Relaxed point defects in InGaAuAgO4 (Pmma)

Each is one defect in a periodic cell, named by the atoms that it adds and removes. Nearby atoms may have rearranged, and its site needn't be the most stable one. Unless it was free, the lattice is the bulk crystal's, which may come from another functional.

O in place of one Ga atom (Ag12Au12Ga11In12O49, charge -3), loosely relaxed in r2SCAN:
96
Lattice="0 0 10.8967 0 -9.485 5.4484 12.4233 0 0" pbc="T T T"
Ag 9.304 -1.609 0.935
O 7.186 -1.587 0.996
O 11.381 -1.647 1.036
O 1.154 -0.375 1.797
Au 3.116 -0.117 1.843
O 1.043 -3.255 1.943
Au 3.08 -3.217 1.886
O 5.147 -3.162 1.892
Ga 6.194 -1.575 2.677
Ga 12.421 -1.627 2.718
Au 9.32 -3.252 3.539
O 11.361 -3.297 3.525
O 7.247 -3.172 3.479
O 7.238 -0.019 3.451
Au 9.264 -0.192 3.565
O 11.196 -0.509 3.679
O 0.973 -4.78 4.419
O 5.197 -4.742 4.363
O 1.022 -1.619 4.421
O 5.218 -1.575 4.368
Ag 3.067 -4.778 4.491
Ag 3.102 -1.581 4.482
In 6.201 -6.316 5.402
In 6.192 -3.16 5.404
In 12.419 -3.164 5.448
In 6.246 -0.006 5.408
In 12.354 -0.001 5.359
In 12.396 -6.356 5.549
In 12.398 -9.455 5.55
O 11.306 -7.906 6.339
O 7.203 -7.9 6.435
Ag 9.3 -7.897 6.428
O 7.182 -4.729 6.447
Ag 9.301 -4.703 6.372
Ag 9.328 -1.574 6.382
O 11.38 -4.679 6.483
O 7.195 -1.588 6.459
O 11.423 -1.57 6.506
O 1.151 -5.945 7.244
O 5.172 -9.473 7.327
O 5.17 -6.327 7.328
Au 3.113 -6.192 7.286
O 5.146 -3.153 7.339
Au 3.08 -3.109 7.329
O 1.044 -3.069 7.391
O 1.033 -0.003 7.395
Ga 6.249 -7.901 8.108
Ga 6.19 -4.74 8.129
Ga 6.193 -1.575 8.134
Ga 12.414 -4.7 8.169
Ga 12.409 -1.525 8.188
O 7.233 -6.297 8.899
O 7.244 -3.144 8.928
Au 9.259 -6.134 9.008
Au 9.317 -3.085 8.993
O 11.359 -3.036 8.974
O 11.194 -5.834 9.116
O 0.495 -7.904 9.418
Ag 3.321 -7.914 9.822
O 5.349 -7.902 9.786
O 5.213 -4.741 9.82
O 5.195 -1.575 9.811
O 1.017 -4.71 9.871
Ag 3.096 -4.748 9.923
Ag 3.068 -1.553 9.942
O 0.974 -1.547 9.871
O 1.497 -7.912 10.597
In 12.35 -6.331 10.803
In 6.243 -6.312 10.857
In 6.19 -3.155 10.854
In 12.418 -3.163 10.896
In 6.201 -0.001 10.85
Ag 9.326 -4.748 11.822
O 7.207 -7.901 11.915
Ag 9.33 -7.914 11.857
O 11.424 -7.908 11.938
O 11.421 -4.76 11.95
O 7.194 -4.729 11.906
Au 3.076 -9.484 12.795
O 5.151 -9.48 12.775
O 1.035 -6.323 12.837
Au 3.078 -6.322 12.785
O 5.152 -6.321 12.776
Ga 0.009 -7.905 13.623
Ga 6.192 -7.903 13.578
Ga 12.409 -4.805 13.632
Ga 6.195 -4.739 13.585
O 7.248 -9.484 14.376
Au 9.316 -9.467 14.436
O 11.355 -9.457 14.427
O 11.355 -6.357 14.421
O 7.247 -6.322 14.372
Au 9.316 -6.344 14.427
O 0.999 -7.905 15.31
O 5.21 -7.901 15.26
Ag 3.086 -7.901 15.377

O in place of one Ga atom (Ag12Au12Ga11In12O49, charge -2, atomic moments summing to 0.9 μB), loosely relaxed in r2SCAN:
96
Lattice="0 0 10.8967 0 -9.485 5.4484 12.4233 0 0" pbc="T T T"
O 7.214 -1.576 1.045
Ag 9.329 -1.595 0.968
O 11.416 -1.652 1.064
O 1.197 -0.424 1.756
Au 3.158 -0.147 1.844
O 1.092 -3.309 1.913
Au 3.134 -3.253 1.888
O 5.186 -3.167 1.929
Ga 6.228 -4.741 2.724
Ga 0.145 -1.725 2.652
Ga 6.213 -1.582 2.722
O 7.283 -3.162 3.521
Au 9.347 -3.187 3.54
O 11.391 -3.195 3.504
O 11.251 -0.213 3.532
Au 9.224 -0.118 3.615
O 0.972 -4.771 4.413
O 5.219 -4.729 4.394
O 1.004 -1.612 4.386
O 5.223 -1.587 4.405
Ag 3.082 -4.772 4.505
Ag 3.11 -1.606 4.473
In 6.187 -6.315 5.442
In 6.221 -3.157 5.447
In 12.416 -3.177 5.447
In 0.008 -9.479 5.522
In 12.4 -6.356 5.54
In 6.193 0 5.463
O 11.241 -7.937 6.207
Ag 9.244 -7.89 6.402
Ag 9.294 -4.726 6.413
Ag 9.347 -1.541 6.413
O 11.461 -1.53 6.449
O 7.171 -7.891 6.499
O 7.187 -4.741 6.49
O 11.372 -4.692 6.48
O 7.214 -1.575 6.491
Au 3.098 -6.194 7.296
O 1.117 -6.006 7.266
Au 3.094 -3.104 7.33
O 5.192 -9.477 7.384
O 5.151 -6.313 7.374
O 1.051 -3.073 7.363
O 5.158 -3.144 7.374
Ga 6.186 -7.884 8.17
Ga 6.193 -4.742 8.167
Ga 12.42 -4.719 8.165
Ga 6.223 -1.579 8.175
Ga 12.421 -1.546 8.187
O 11.685 -8.438 8.488
O 11.361 -3.052 8.945
O 7.219 -9.483 8.978
O 7.232 -6.326 8.957
Au 9.278 -6.178 9.047
O 7.264 -3.155 8.958
Au 9.323 -3.103 8.99
O 11.239 -5.878 9.139
O 1.039 -4.699 9.849
Ag 3.147 -7.898 9.874
O 5.228 -7.898 9.852
Ag 3.117 -4.726 9.921
O 5.226 -4.731 9.858
O 0.984 -1.578 9.864
O 5.225 -1.581 9.854
Ag 3.09 -1.588 9.962
O 1.153 -7.911 10.117
In 12.419 -6.356 10.808
In 0.151 -9.474 10.934
In 6.22 -6.316 10.9
In 6.233 -3.158 10.893
In 12.405 -3.188 10.872
Ag 9.336 -7.916 11.847
Ag 9.349 -4.776 11.844
O 7.209 -7.903 11.937
O 11.432 -7.934 11.931
O 7.221 -4.741 11.94
O 11.45 -4.778 11.951
Au 3.125 -9.48 12.843
O 5.175 -9.48 12.839
O 1.058 -6.361 12.839
Au 3.101 -6.354 12.807
O 5.167 -6.321 12.825
O 1.086 -9.483 12.899
Ga 6.226 -7.897 13.622
Ga 12.418 -7.902 13.641
Ga 0.015 -4.823 13.621
O 7.274 -9.478 14.421
Au 9.335 -9.475 14.449
O 11.374 -9.479 14.404
O 7.266 -6.32 14.418
Au 9.325 -6.333 14.439
O 11.363 -6.339 14.411
O 1.002 -7.903 15.325
O 5.22 -7.903 15.295
Ag 3.096 -7.898 15.418
In 6.213 -9.483 16.341

O in place of one Au atom (Ag12Au11Ga12In12O49, charge -1), loosely relaxed in r2SCAN:
96
Lattice="0 0 10.8967 0 -9.485 5.4484 12.4233 0 0" pbc="T T T"
In 0.036 -0.006 0.013
O 7.245 -1.606 1.019
Ag 9.337 -1.577 0.972
O 11.448 -1.579 1.062
O 1.054 -3.181 1.941
Au 3.112 -3.177 1.856
O 5.159 -3.17 1.901
O 1.004 -0.009 1.993
O 2.502 -0.02 2.105
Ga 0.01 -4.756 2.738
Ga 6.201 -1.526 2.693
Ga 12.4 -1.616 2.761
O 7.264 -3.156 3.499
O 11.36 -3.184 3.535
O 11.373 -0.01 3.544
Au 9.306 -3.173 3.553
O 7.323 -0.006 3.572
Au 9.34 -0.01 3.598
Ag 3.113 -1.513 4.214
O 0.993 -4.748 4.417
O 5.231 -4.739 4.388
O 0.985 -1.599 4.41
O 5.228 -1.579 4.389
Ag 3.115 -4.716 4.49
In 6.23 -6.316 5.437
In 6.206 -3.146 5.431
In 6.16 -9.483 5.495
In 0.01 -6.326 5.465
In 0.014 -3.164 5.466
In 0.04 -0.002 5.461
Ag 9.34 -7.906 6.425
Ag 9.322 -4.726 6.417
Ag 9.321 -1.561 6.418
O 7.248 -7.873 6.468
O 11.451 -7.917 6.515
O 7.214 -4.721 6.476
O 11.434 -4.742 6.508
O 7.207 -1.572 6.496
O 11.442 -1.576 6.508
Au 3.114 -6.285 7.286
O 5.161 -6.304 7.345
Au 3.115 -3.148 7.332
O 5.257 -9.478 7.404
O 1.058 -6.308 7.385
O 1.059 -3.159 7.393
O 5.163 -3.153 7.367
O 1.065 -0.001 7.402
Ga 6.212 -7.951 8.144
Ga 12.399 -7.881 8.212
Ga 0.011 -4.737 8.186
Ga 6.21 -4.747 8.151
Ga 0.007 -1.58 8.186
Ga 6.224 -1.574 8.176
O 7.267 -6.323 8.947
Au 9.31 -6.315 9.003
O 11.363 -6.309 8.985
O 7.278 -3.166 8.953
Au 9.324 -3.158 9.001
O 11.375 -3.158 8.982
O 11.373 -0.004 8.994
Ag 3.129 -8.118 9.488
O 5.239 -7.9 9.834
O 5.23 -4.739 9.835
O 5.226 -1.587 9.842
O 0.985 -7.899 9.853
Ag 3.117 -4.772 9.927
O 0.998 -4.743 9.863
O 1.001 -1.588 9.866
Ag 3.118 -1.619 9.913
In 6.194 -9.48 10.892
In 0.031 -6.331 10.915
In 6.2 -6.333 10.88
In 0.011 -3.168 10.913
In 6.228 -3.163 10.886
O 7.209 -7.905 11.946
Ag 9.324 -7.918 11.866
O 7.213 -4.758 11.925
Ag 9.323 -4.758 11.862
O 11.444 -7.912 11.957
O 11.439 -4.755 11.954
Au 3.117 -9.478 12.802
O 5.164 -9.48 12.832
Au 3.116 -6.323 12.806
O 5.163 -6.323 12.822
O 1.062 -6.332 12.851
Ga 0.008 -7.911 13.637
Ga 6.223 -7.904 13.624
Ga 6.208 -4.73 13.6
O 7.267 -9.483 14.444
O 7.278 -6.315 14.402
O 11.373 -6.336 14.434
Au 9.316 -9.484 14.478
Au 9.323 -6.328 14.453
O 1.004 -7.906 15.319
O 5.225 -7.893 15.293
Ag 3.118 -7.875 15.374

O in place of one In atom (Ag12Au12Ga12In11O49, charge -1), loosely relaxed in r2SCAN:
96
Lattice="0 0 10.8967 0 -9.485 5.4484 12.4233 0 0" pbc="T T T"
O 11.844 -0.005 0.352
Ag 9.315 -1.533 0.906
O 7.198 -1.595 1.029
O 11.444 -1.224 1.084
O 5.161 -3.163 1.942
O 1.047 -3.072 1.911
Au 3.107 -3.12 1.884
O 5.213 -0.004 1.949
Au 3.174 -0.002 2.019
O 1.19 -0.005 2.211
Ga 6.242 -1.586 2.727
Ga 0.161 -1.504 2.8
O 7.287 -3.168 3.519
Au 9.341 -3.132 3.519
O 11.387 -3.094 3.462
O 7.31 -0.007 3.527
Au 9.36 -0.01 3.583
O 11.406 -0.011 3.596
O 0.971 -4.751 4.379
O 5.213 -4.734 4.404
O 5.257 -1.583 4.406
Ag 3.086 -4.735 4.463
O 1.03 -1.624 4.519
Ag 3.139 -1.606 4.575
In 0.071 -6.458 5.402
In 6.176 -6.329 5.449
In 6.221 -3.167 5.453
In 12.395 -3.221 5.453
In 0 -0.007 5.509
In 6.239 -0.007 5.454
Ag 9.313 -7.959 6.369
Ag 9.32 -4.816 6.403
Ag 9.32 -1.609 6.432
O 11.438 -8.266 6.54
O 7.197 -7.901 6.477
O 11.434 -4.9 6.451
O 7.202 -4.754 6.495
O 7.206 -1.592 6.515
O 11.419 -1.65 6.475
Au 3.105 -6.371 7.331
O 1.03 -3.252 7.349
Au 3.077 -3.212 7.324
Au 3.096 -0.003 7.316
O 1.046 -6.421 7.36
O 5.16 -6.332 7.39
O 5.142 -3.173 7.374
O 1.062 -0.005 7.356
O 5.149 -0.004 7.363
Ga 0.155 -7.992 8.25
Ga 6.242 -7.909 8.176
Ga 12.414 -4.782 8.152
Ga 6.205 -4.748 8.175
Ga 6.181 -1.584 8.18
Ga 12.376 -1.537 8.211
O 11.269 -0.01 8.718
O 11.388 -6.407 8.917
Au 9.286 -0.009 8.935
Au 9.342 -6.367 8.974
O 7.287 -6.33 8.968
O 7.243 -3.17 8.975
Au 9.297 -3.191 9.013
O 11.332 -3.208 8.958
O 7.224 -0.007 8.985
O 0.973 -4.749 9.827
O 0.997 -1.604 9.765
O 5.258 -7.913 9.855
Ag 3.087 -4.766 9.913
O 5.214 -4.763 9.853
Ag 3.052 -1.562 9.884
O 5.176 -1.591 9.854
O 1.031 -7.877 9.967
Ag 3.139 -7.898 10.023
In 0.076 -3.04 10.849
In 6.224 -6.328 10.902
In 12.397 -6.279 10.904
In 6.178 -3.168 10.898
In 6.176 -0.006 10.897
Ag 9.323 -4.675 11.849
Ag 9.321 -7.884 11.886
O 11.42 -7.849 11.926
O 7.205 -4.742 11.944
O 11.438 -4.596 11.897
O 7.206 -7.905 11.964
Au 3.079 -6.276 12.77
O 5.143 -6.321 12.822
O 1.032 -6.242 12.798
Ga 6.181 -7.911 13.628
Ga 6.205 -4.749 13.622
Ga 12.416 -4.716 13.598
Ga 12.371 -7.967 13.663
O 7.244 -6.329 14.425
O 11.331 -6.293 14.405
Au 9.297 -6.31 14.46
O 0.994 -7.895 15.215
Ag 3.049 -7.938 15.329
O 5.175 -7.906 15.302

O in place of one In atom (Ag12Au12Ga12In11O49, charge -3), loosely relaxed in r2SCAN:
96
Lattice="0 0 10.8967 0 -9.485 5.4484 12.4233 0 0" pbc="T T T"
In 6.268 -0.026 0.028
Ag 9.342 -1.577 1.012
O 7.219 -1.616 1.076
O 11.369 -1.62 1.118
O 1.052 -3.17 1.933
Au 3.082 -3.168 1.911
O 5.147 -3.176 1.954
O 5.185 -0.029 1.959
Au 3.101 -0.05 2.063
O 1.102 -0.027 2.14
Ga 6.179 -4.761 2.747
Ga 6.2 -1.597 2.75
Ga 0.002 -1.536 2.655
O 7.236 -3.184 3.549
O 11.33 -3.224 3.527
O 11.322 -0.011 3.548
Au 9.3 -3.204 3.579
O 7.245 -0.02 3.567
Au 9.3 -0.017 3.597
O 0.947 -4.805 4.395
O 5.193 -4.77 4.435
O 0.944 -1.644 4.404
O 5.197 -1.604 4.428
Ag 3.053 -4.793 4.481
Ag 3.054 -1.641 4.533
Ag 3.319 -8.205 4.935
O 1.287 -8.392 5.181
In 0.004 -6.492 5.43
In 12.378 -3.22 5.426
In 12.414 -0.017 5.402
In 6.237 -6.333 5.476
In 6.182 -3.179 5.474
In 6.17 -0.018 5.475
Ag 9.323 -4.789 6.412
Ag 9.314 -1.593 6.399
O 7.22 -7.918 6.537
Ag 9.34 -7.931 6.467
O 11.415 -4.805 6.458
O 7.193 -4.747 6.523
O 7.177 -1.596 6.512
O 11.42 -1.606 6.467
O 11.364 -7.841 6.559
O 1.037 -3.215 7.301
Au 3.068 -3.189 7.305
O 1.046 -0.007 7.28
O 1.057 -6.304 7.396
Au 3.092 -6.313 7.374
O 5.16 -6.339 7.397
O 5.135 -3.175 7.398
O 5.136 -0.006 7.407
Ga 0.017 -7.975 8.086
Ga 12.398 -4.743 8.145
Ga 6.198 -7.925 8.202
Ga 6.183 -4.758 8.2
Ga 6.192 -1.591 8.195
Ga 12.402 -1.537 8.192
O 11.336 -0.002 8.824
O 11.317 -3.166 8.918
Au 9.336 -0.018 8.94
O 7.235 -6.334 9.005
Au 9.299 -6.309 9.03
O 11.327 -6.285 8.97
O 7.23 -3.182 8.988
Au 9.292 -3.174 8.981
O 7.264 -0.026 8.972
O 1.058 -1.697 9.695
O 0.944 -7.87 9.845
O 0.945 -4.686 9.833
O 5.191 -7.918 9.873
Ag 3.043 -4.703 9.932
O 5.18 -4.75 9.874
Ag 3.081 -1.603 9.884
O 5.216 -1.583 9.884
Ag 3.051 -7.891 9.969
In 6.164 -6.333 10.921
In 12.383 -6.268 10.851
In 6.187 -3.175 10.921
In 12.4 -2.993 10.872
Ag 9.285 -7.904 11.81
Ag 9.304 -4.704 11.849
O 11.389 -7.887 11.858
O 11.401 -4.686 11.905
O 7.166 -7.915 11.954
O 7.174 -4.759 11.96
Au 3.059 -6.301 12.743
O 1.029 -6.239 12.711
Au 3.075 -9.464 12.771
O 5.125 -6.337 12.85
Ga 12.278 -7.987 13.561
Ga 6.201 -7.92 13.635
Ga 12.404 -4.752 13.587
O 11.318 -6.356 14.371
O 7.243 -6.325 14.42
Au 9.296 -6.331 14.429
O 1.201 -7.544 14.803
O 5.3 -7.916 15.329

O in place of one In atom (Ag12Au12Ga12In11O49, charge -2, atomic moments summing to 0.9 μB), loosely relaxed in r2SCAN:
96
Lattice="0 0 10.8967 0 -9.485 5.4484 12.4233 0 0" pbc="T T T"
In 6.284 -0.033 0.027
Ag 9.35 -1.571 1.008
O 7.228 -1.622 1.076
O 11.383 -1.627 1.12
O 1.066 -3.168 1.928
Au 3.095 -3.168 1.914
O 5.152 -3.177 1.952
Au 3.125 -0.041 2.034
O 5.187 -0.035 1.953
O 1.127 -0.019 2.132
Ga 0.018 -1.523 2.648
Ga 6.178 -4.767 2.75
Ga 6.215 -1.608 2.753
O 11.335 -3.217 3.529
O 7.24 -3.194 3.553
Au 9.303 -3.204 3.583
O 7.254 -0.026 3.561
Au 9.309 -0.01 3.598
O 0.942 -4.793 4.397
O 5.181 -4.774 4.432
O 0.965 -1.62 4.394
O 5.194 -1.603 4.425
Ag 3.049 -4.79 4.483
Ag 3.065 -1.621 4.52
Ag 3.231 -8.317 4.937
O 1.209 -8.498 5.212
In 12.354 -6.4 5.446
In 12.382 -3.182 5.423
In 6.206 -6.345 5.478
In 6.177 -3.185 5.473
In 6.179 -0.023 5.475
Ag 9.295 -4.766 6.421
Ag 9.315 -1.583 6.406
O 7.224 -7.919 6.528
Ag 9.35 -7.935 6.463
O 11.388 -7.843 6.533
O 7.176 -4.76 6.519
O 11.39 -4.751 6.475
O 7.177 -1.603 6.515
O 11.427 -1.576 6.462
Au 3.089 -6.317 7.349
O 1.039 -3.208 7.292
Au 3.071 -3.193 7.292
O 5.148 -6.355 7.4
O 1.056 -6.29 7.362
O 5.131 -3.182 7.399
O 5.134 -0.013 7.411
Ga 0.037 -7.962 8.074
Ga 6.212 -7.931 8.202
Ga 6.182 -4.765 8.199
Ga 12.398 -4.717 8.153
Ga 6.194 -1.601 8.196
Ga 12.395 -1.511 8.19
O 11.326 -3.141 8.926
O 11.339 -9.478 8.971
O 7.24 -6.341 9.001
Au 9.305 -6.301 9.02
O 11.338 -6.273 8.955
O 7.233 -3.187 8.989
Au 9.295 -3.159 8.987
O 7.261 -0.025 8.978
O 1.079 -1.7 9.678
O 0.968 -7.856 9.834
O 0.961 -4.683 9.834
Ag 3.102 -1.658 9.837
Ag 3.065 -7.883 9.946
O 5.19 -7.929 9.87
O 5.183 -4.759 9.877
Ag 3.055 -4.718 9.933
O 5.214 -1.59 9.888
In 12.416 -9.481 10.841
In 12.391 -6.261 10.848
In 6.169 -6.343 10.923
In 6.2 -3.184 10.922
In 12.411 -2.99 10.868
Ag 9.28 -7.897 11.812
O 11.383 -7.872 11.839
Ag 9.313 -4.709 11.861
O 11.416 -4.687 11.908
O 7.163 -7.921 11.962
O 7.179 -4.772 11.967
O 1.051 -9.45 12.737
Au 3.081 -9.444 12.771
O 1.02 -6.279 12.758
Au 3.058 -6.312 12.77
O 5.118 -6.346 12.856
Ga 12.278 -7.967 13.541
Ga 6.184 -7.929 13.645
Ga 12.406 -4.733 13.585
O 11.344 -9.461 14.259
Au 9.336 -9.482 14.387
O 11.324 -6.364 14.377
O 7.227 -6.346 14.435
Au 9.287 -6.349 14.435
O 1.162 -7.603 14.937
O 5.233 -7.94 15.345

Ag in place of one O atom (Ag13Au12Ga12In12O47, charge +1), loosely relaxed in r2SCAN:
96
Lattice="0 0 10.8967 0 -9.485 5.4484 12.4233 0 0" pbc="T T T"
In 0.568 0.001 0.183
Ag 9.415 -1.522 0.89
O 7.274 -1.621 0.99
O 11.582 -1.46 1.081
O 5.111 -3.128 1.859
O 1.002 -3.191 2.037
Au 3.064 -3.119 1.952
Ga 6.178 -1.555 2.636
Ga 12.403 -4.794 2.785
Ga 12.182 -1.763 2.836
Ag 1.915 -0.128 3.006
O 7.199 -3.159 3.449
Au 9.296 0 3.526
O 11.369 -0.01 3.53
Au 9.219 -3.184 3.562
O 11.264 -3.233 3.622
O 5.176 -4.757 4.343
O 5.181 -1.572 4.334
Ag 3.072 -4.776 4.474
O 0.957 -4.739 4.471
O 0.901 -1.594 4.457
Ag 3.103 -1.848 4.788
In 6.219 -6.325 5.389
In 6.174 -3.159 5.381
In 12.421 -6.353 5.505
In 12.358 -3.204 5.544
In 12.315 -0.004 5.53
Au 3.214 -9.384 6.355
Ag 9.427 -7.954 6.354
O 7.285 -7.855 6.434
Ag 9.278 -4.768 6.422
O 7.17 -4.728 6.433
O 7.173 -1.581 6.425
Ag 9.275 -1.587 6.439
O 11.595 -8.034 6.542
O 11.387 -4.799 6.567
O 11.384 -1.604 6.567
O 5.245 -9.468 7.26
O 5.122 -6.34 7.303
Au 3.079 -3.227 7.311
O 5.12 -3.172 7.317
Au 3.093 -0.001 7.273
Au 3.074 -6.349 7.373
O 1.034 -3.185 7.413
O 1.045 -0.003 7.383
O 1.015 -6.295 7.476
Ga 6.189 -7.918 8.085
Ga 6.173 -4.746 8.108
Ga 6.233 -1.577 8.11
Ga 12.405 -4.703 8.238
Ga 12.385 -1.558 8.25
Ga 12.23 -7.738 8.288
O 7.259 -9.484 8.924
O 7.208 -6.323 8.899
O 7.255 -3.176 8.897
Au 9.232 -6.308 9.008
Au 9.299 -3.169 9.005
O 11.351 -3.157 9.03
Au 9.396 0 9.035
O 11.278 -6.272 9.062
O 11.453 -0.004 9.093
Ag 3.173 -1.691 9.721
O 5.182 -7.902 9.78
O 5.183 -4.723 9.791
O 1.057 -1.667 9.826
O 5.271 -1.551 9.786
O 0.908 -7.91 9.894
O 0.961 -4.754 9.922
Ag 3.077 -4.721 9.934
Ag 3.085 -7.699 10.109
In 6.173 -9.482 10.826
In 6.177 -6.318 10.828
In 6.213 -3.153 10.84
In 12.359 -6.294 10.986
In 0.001 -3.141 10.955
O 7.174 -7.898 11.872
Ag 9.274 -7.898 11.886
O 7.168 -4.745 11.884
Ag 9.276 -4.712 11.867
O 11.382 -7.891 12.01
O 11.385 -4.697 12.011
Au 3.078 -6.261 12.725
O 5.143 -9.481 12.769
O 1.031 -6.307 12.849
O 5.12 -6.305 12.756
Ga 6.231 -7.903 13.556
Ga 6.165 -4.731 13.554
Ga 12.38 -7.936 13.691
O 7.334 -9.483 14.328
O 7.251 -6.305 14.341
Au 9.295 -6.319 14.448
O 11.346 -6.339 14.475
Ag 3.168 -7.748 15.116
O 5.268 -7.924 15.233
O 1.052 -7.817 15.262
In 6.369 -9.479 16.28

Ag in place of one Ga atom (Ag13Au12Ga11In12O48, charge -2), loosely relaxed in r2SCAN:
96
Lattice="0 0 10.8967 0 -9.485 5.4484 12.4233 0 0" pbc="T T T"
In 12.412 -0.004 0.023
O 7.2 -1.586 1.042
Ag 9.31 -1.597 0.971
O 11.394 -1.627 1.042
O 1.153 -0.362 1.782
Au 3.136 -0.131 1.844
O 1.056 -3.247 1.932
Au 3.1 -3.216 1.895
O 5.161 -3.167 1.928
O 5.179 -0.001 1.929
Ga 0.001 -1.645 2.727
Ga 6.213 -1.579 2.723
O 7.261 -3.17 3.517
O 11.368 -3.247 3.522
O 7.245 -0.003 3.519
Au 9.324 -3.219 3.555
Au 9.288 -0.138 3.61
O 11.273 -0.357 3.673
O 0.987 -4.75 4.401
O 5.221 -4.744 4.401
O 1.03 -1.626 4.414
O 5.223 -1.586 4.404
Ag 3.093 -4.764 4.497
Ag 3.114 -1.603 4.484
In 6.21 -6.323 5.446
In 6.212 -3.161 5.447
In 0.014 -0.002 5.435
In 6.213 -0.001 5.448
In 12.408 -6.32 5.468
In -0.001 -3.161 5.45
O 11.274 -7.905 6.194
Ag 9.264 -7.898 6.418
Ag 9.309 -4.719 6.413
Ag 9.331 -1.563 6.401
O 7.184 -7.904 6.498
O 7.2 -4.737 6.49
O 11.393 -4.695 6.488
O 7.202 -1.58 6.493
O 11.436 -1.573 6.502
O 1.146 -5.967 7.233
Au 3.132 -6.185 7.285
Au 3.1 -3.112 7.334
O 5.175 -6.319 7.375
O 5.162 -3.154 7.376
O 1.056 -3.075 7.378
Ga 6.211 -7.903 8.171
Ag 12.417 -7.904 8.176
Ga 6.21 -4.744 8.169
Ga 12.421 -4.674 8.175
Ga 6.212 -1.582 8.172
Ga -0.001 -1.544 8.177
O 7.245 -6.321 8.964
O 7.261 -3.156 8.966
Au 9.322 -3.113 9.008
O 11.366 -3.074 8.973
O 7.262 0 8.969
Au 9.288 -6.188 9.054
O 11.271 -5.958 9.122
O 5.238 -7.904 9.845
O 0.989 -1.573 9.849
Ag 3.158 -7.909 9.926
O 1.028 -4.695 9.861
Ag 3.113 -4.723 9.926
O 5.223 -4.737 9.852
Ag 3.093 -1.57 9.947
O 5.22 -1.58 9.851
O 1.147 -7.904 10.153
In 0.013 -6.321 10.881
In 6.213 -6.323 10.895
In 0 -3.161 10.9
In 6.212 -3.162 10.896
In 6.21 0 10.896
Ag 9.322 -7.909 11.845
Ag 9.331 -4.757 11.845
O 7.2 -7.904 11.941
O 11.417 -7.905 11.945
O 11.435 -4.75 11.949
O 7.203 -4.744 11.939
Au 3.1 -9.475 12.808
O 5.161 -9.483 12.825
O 1.061 -6.331 12.85
Au 3.101 -6.331 12.801
O 5.161 -6.325 12.824
O 1.059 -9.474 12.854
Ga 0 -7.903 13.623
Ga 6.212 -7.904 13.62
Ga 0 -4.78 13.623
Ga 6.211 -4.742 13.618
Au 9.323 -9.475 14.439
O 11.364 -9.476 14.399
O 7.262 -6.325 14.413
Au 9.323 -6.332 14.432
O 11.363 -6.333 14.393
O 1.006 -7.904 15.303
O 5.223 -7.904 15.298
Ag 3.102 -7.901 15.398

Ag in place of one Ga atom (Ag13Au12Ga11In12O48, charge -1, atomic moments summing to 1 μB), relaxed in r2SCAN:
96
Lattice="0 0 10.8967 0 -9.485 5.4484 12.4233 0 0" pbc="T T T"
O 7.203 -1.584 1.042
Ag 9.312 -1.597 0.969
O 11.404 -1.613 1.042
O 1.13 -0.286 1.822
O 1.056 -3.227 1.932
Au 3.102 -3.203 1.895
O 5.158 -3.165 1.927
Au 3.133 -0.102 1.857
O 5.174 0.001 1.924
Ga -0.001 -1.642 2.73
Ga 6.212 -1.579 2.721
O 7.264 -3.167 3.515
O 11.366 -3.23 3.527
O 7.248 -0.002 3.518
Au 9.32 -3.208 3.555
O 11.29 -0.288 3.638
Au 9.289 -0.109 3.596
O 0.999 -4.741 4.396
O 5.225 -4.746 4.399
O 1.019 -1.612 4.417
O 5.219 -1.585 4.399
Ag 3.105 -4.759 4.491
Ag 3.111 -1.603 4.485
In 6.22 -6.323 5.444
In 6.212 -3.161 5.444
In 6.205 0.001 5.445
In 0.007 -6.304 5.454
In 0 -3.162 5.452
In 12.416 -0.02 5.453
O 11.362 -7.904 6.343
Ag 9.298 -7.898 6.45
Ag 9.312 -4.718 6.413
Ag 9.318 -1.567 6.407
O 7.203 -7.904 6.497
O 7.203 -4.737 6.489
O 11.404 -4.711 6.489
O 7.198 -1.577 6.49
O 11.424 -1.584 6.511
Au 3.132 -6.208 7.298
O 1.131 -6.035 7.269
Au 3.102 -3.122 7.335
O 5.173 -6.32 7.371
O 5.158 -3.155 7.373
O 1.056 -3.094 7.379
Ag -0.001 -7.905 8.178
Ga 6.212 -7.902 8.169
Ga -0.001 -4.68 8.177
Ga 6.21 -4.743 8.167
Ga 6.211 -1.581 8.169
Ga 12.421 -1.559 8.179
O 7.25 -6.321 8.965
Au 9.291 -6.215 9.045
O 7.263 -3.157 8.963
Au 9.319 -3.127 9.009
O 11.365 -3.097 8.975
O 11.293 -6.038 9.085
O 5.221 -7.903 9.841
O 5.22 -4.737 9.847
O 0.998 -1.583 9.846
O 5.223 -1.578 9.849
Ag 3.125 -7.907 9.895
O 1.019 -4.711 9.865
Ag 3.112 -4.721 9.929
Ag 3.104 -1.571 9.939
O 1.062 -7.906 10.012
In 6.206 -6.323 10.893
In 12.418 -6.305 10.9
In -0.001 -3.162 10.901
In 6.212 -3.161 10.894
In 0.005 -0.02 10.903
In 6.217 0.001 10.894
Ag 9.317 -7.907 11.85
O 7.198 -7.904 11.936
O 11.424 -7.905 11.942
Ag 9.32 -4.754 11.852
O 7.2 -4.744 11.937
O 11.425 -4.742 11.957
O 1.055 -9.474 12.84
Au 3.101 -9.473 12.797
O 5.156 -9.481 12.823
O 1.057 -6.334 12.839
Au 3.103 -6.33 12.795
O 5.157 -6.325 12.823
Ga 0 -7.904 13.625
Ga 6.212 -7.904 13.617
Ga 0 -4.767 13.626
Ga 6.211 -4.742 13.615
O 7.265 -9.484 14.412
Au 9.32 -9.478 14.447
O 11.366 -9.475 14.413
O 7.267 -6.326 14.41
Au 9.322 -6.334 14.444
O 11.367 -6.337 14.411
O 0.999 -7.905 15.31
O 5.225 -7.903 15.298
Ag 3.106 -7.903 15.393
